Relaxed structures from a DFT study of Ir (Fm-3m); under a constant hydrostatic pressure of 8 GPa, in shear on (111) along [11-2]

They can include metastable forms, forms that only their symmetry keeps from distorting, and reference structures, such as a clean host or a free molecule. Many lattices were held, and may come from another functional.

The crystal (Ir), relaxed in r2SCAN with the lattice free, under a hydrostatic pressure of 8 GPa:
{"group": "Fm-3m", "cell": {"a": 3.818}, "sites": [["Ir", "4a", 0, 0, 0]]}

The crystal (Ir), relaxed in r2SCAN with its shear strain held at 1.4% and its other strains free, under a hydrostatic pressure of 8 GPa:
{"group": "C2/m", "cell": {"a": 4.656, "b": 2.703, "c": 2.717, "beta": 125.51}, "sites": [["Ir", "2a", 0, 0, 0]]}

The crystal (Ir), relaxed in r2SCAN with its shear strain held at 3.5% and its other strains free, under a hydrostatic pressure of 8 GPa:
{"group": "C2/m", "cell": {"a": 4.629, "b": 2.707, "c": 2.744, "beta": 125.93}, "sites": [["Ir", "2a", 0, 0, 0]]}

The crystal (Ir), relaxed in r2SCAN with its shear strain held at 7% and its other strains free, under a hydrostatic pressure of 8 GPa:
{"group": "C2/m", "cell": {"a": 4.596, "b": 2.712, "c": 2.793, "beta": 126.73}, "sites": [["Ir", "2a", 0, 0, 0]]}

The crystal (Ir), relaxed in r2SCAN with its shear strain held at 10.5% and its other strains free, under a hydrostatic pressure of 8 GPa:
{"group": "C2/m", "cell": {"a": 4.576, "b": 2.713, "c": 2.846, "beta": 127.65}, "sites": [["Ir", "2a", 0, 0, 0]]}

The crystal (Ir), relaxed in r2SCAN with its shear strain held at 14% and its other strains free, under a hydrostatic pressure of 8 GPa:
{"group": "C2/m", "cell": {"a": 4.571, "b": 2.709, "c": 2.905, "beta": 128.67}, "sites": [["Ir", "2a", 0, 0, 0]]}

The crystal (Ir), relaxed in r2SCAN with its shear strain held at 17.5% and its other strains free, under a hydrostatic pressure of 8 GPa:
{"group": "C2/m", "cell": {"a": 4.582, "b": 2.698, "c": 2.97, "beta": 129.76}, "sites": [["Ir", "2a", 0, 0, 0]]}

The crystal (Ir), relaxed in r2SCAN with its shear strain held at 21% and its other strains free, under a hydrostatic pressure of 8 GPa:
{"group": "C2/m", "cell": {"a": 4.606, "b": 2.678, "c": 3.041, "beta": 130.87}, "sites": [["Ir", "2a", 0, 0, 0]]}

The crystal (Ir), relaxed in r2SCAN with its shear strain held at 12.25% and its other strains free, under a hydrostatic pressure of 8 GPa:
{"group": "C2/m", "cell": {"a": 4.572, "b": 2.712, "c": 2.875, "beta": 128.15}, "sites": [["Ir", "2a", 0, 0, 0]]}

The crystal (Ir), relaxed in r2SCAN with its shear strain held at 15.24% and its other strains free, under a hydrostatic pressure of 8 GPa:
{"group": "C2/m", "cell": {"a": 4.573, "b": 2.705, "c": 2.928, "beta": 129.05}, "sites": [["Ir", "2a", 0, 0, 0]]}

The crystal (Ir), relaxed in PBEsol with the lattice free, under a hydrostatic pressure of 8 GPa:
{"group": "Fm-3m", "cell": {"a": 3.805}, "sites": [["Ir", "4a", 0, 0, 0]]}

The crystal (Ir), relaxed in PBEsol with its shear strain held at 1.4% and its other strains free, under a hydrostatic pressure of 8 GPa:
{"group": "C2/m", "cell": {"a": 4.64, "b": 2.694, "c": 2.707, "beta": 125.51}, "sites": [["Ir", "2a", 0, 0, 0]]}

The crystal (Ir), relaxed in PBEsol with its shear strain held at 3.5% and its other strains free, under a hydrostatic pressure of 8 GPa:
{"group": "C2/m", "cell": {"a": 4.613, "b": 2.698, "c": 2.734, "beta": 125.93}, "sites": [["Ir", "2a", 0, 0, 0]]}

The crystal (Ir), relaxed in PBEsol with its shear strain held at 7% and its other strains free, under a hydrostatic pressure of 8 GPa:
{"group": "C2/m", "cell": {"a": 4.58, "b": 2.703, "c": 2.783, "beta": 126.74}, "sites": [["Ir", "2a", 0, 0, 0]]}

The crystal (Ir), relaxed in PBEsol with its shear strain held at 10.5% and its other strains free, under a hydrostatic pressure of 8 GPa:
{"group": "C2/m", "cell": {"a": 4.56, "b": 2.705, "c": 2.836, "beta": 127.67}, "sites": [["Ir", "2a", 0, 0, 0]]}

The crystal (Ir), relaxed in PBEsol with its shear strain held at 14% and its other strains free, under a hydrostatic pressure of 8 GPa:
{"group": "C2/m", "cell": {"a": 4.553, "b": 2.702, "c": 2.894, "beta": 128.67}, "sites": [["Ir", "2a", 0, 0, 0]]}

The crystal (Ir), relaxed in PBEsol with its shear strain held at 17.5% and its other strains free, under a hydrostatic pressure of 8 GPa:
{"group": "C2/m", "cell": {"a": 4.562, "b": 2.691, "c": 2.958, "beta": 129.76}, "sites": [["Ir", "2a", 0, 0, 0]]}

The crystal (Ir), relaxed in PBEsol with its shear strain held at 21% and its other strains free, under a hydrostatic pressure of 8 GPa:
{"group": "C2/m", "cell": {"a": 4.585, "b": 2.672, "c": 3.028, "beta": 130.86}, "sites": [["Ir", "2a", 0, 0, 0]]}

The crystal (Ir), relaxed in PBEsol with its shear strain held at 12.25% and its other strains free, under a hydrostatic pressure of 8 GPa:
{"group": "C2/m", "cell": {"a": 4.554, "b": 2.704, "c": 2.865, "beta": 128.15}, "sites": [["Ir", "2a", 0, 0, 0]]}

The crystal (Ir), relaxed in PBEsol with its shear strain held at 15.5% and its other strains free, under a hydrostatic pressure of 8 GPa:
{"group": "C2/m", "cell": {"a": 4.555, "b": 2.698, "c": 2.921, "beta": 129.13}, "sites": [["Ir", "2a", 0, 0, 0]]}

The crystal (Ir), relaxed in RPBE with the lattice free, under a hydrostatic pressure of 8 GPa:
{"group": "Fm-3m", "cell": {"a": 3.856}, "sites": [["Ir", "4a", 0, 0, 0]]}

The crystal (Ir), relaxed in RPBE with its shear strain held at 1.4% and its other strains free, under a hydrostatic pressure of 8 GPa:
{"group": "C2/m", "cell": {"a": 4.702, "b": 2.73, "c": 2.744, "beta": 125.51}, "sites": [["Ir", "2a", 0, 0, 0]]}

The crystal (Ir), relaxed in RPBE with its shear strain held at 3.5% and its other strains free, under a hydrostatic pressure of 8 GPa:
{"group": "C2/m", "cell": {"a": 4.676, "b": 2.734, "c": 2.771, "beta": 125.93}, "sites": [["Ir", "2a", 0, 0, 0]]}

The crystal (Ir), relaxed in RPBE with its shear strain held at 7% and its other strains free, under a hydrostatic pressure of 8 GPa:
{"group": "C2/m", "cell": {"a": 4.643, "b": 2.739, "c": 2.821, "beta": 126.74}, "sites": [["Ir", "2a", 0, 0, 0]]}

The crystal (Ir), relaxed in RPBE with its shear strain held at 10.5% and its other strains free, under a hydrostatic pressure of 8 GPa:
{"group": "C2/m", "cell": {"a": 4.622, "b": 2.741, "c": 2.875, "beta": 127.66}, "sites": [["Ir", "2a", 0, 0, 0]]}

The crystal (Ir), relaxed in RPBE with its shear strain held at 14% and its other strains free, under a hydrostatic pressure of 8 GPa:
{"group": "C2/m", "cell": {"a": 4.617, "b": 2.736, "c": 2.935, "beta": 128.67}, "sites": [["Ir", "2a", 0, 0, 0]]}

The crystal (Ir), relaxed in RPBE with its shear strain held at 17.5% and its other strains free, under a hydrostatic pressure of 8 GPa:
{"group": "C2/m", "cell": {"a": 4.628, "b": 2.725, "c": 3.001, "beta": 129.75}, "sites": [["Ir", "2a", 0, 0, 0]]}

The crystal (Ir), relaxed in RPBE with its shear strain held at 21% and its other strains free, under a hydrostatic pressure of 8 GPa:
{"group": "C2/m", "cell": {"a": 4.652, "b": 2.705, "c": 3.072, "beta": 130.86}, "sites": [["Ir", "2a", 0, 0, 0]]}

The crystal (Ir), relaxed in RPBE with its shear strain held at 12.25% and its other strains free, under a hydrostatic pressure of 8 GPa:
{"group": "C2/m", "cell": {"a": 4.618, "b": 2.739, "c": 2.904, "beta": 128.15}, "sites": [["Ir", "2a", 0, 0, 0]]}

The crystal (Ir), relaxed in RPBE with its shear strain held at 15.24% and its other strains free, under a hydrostatic pressure of 8 GPa:
{"group": "C2/m", "cell": {"a": 4.62, "b": 2.733, "c": 2.958, "beta": 129.05}, "sites": [["Ir", "2a", 0, 0, 0]]}
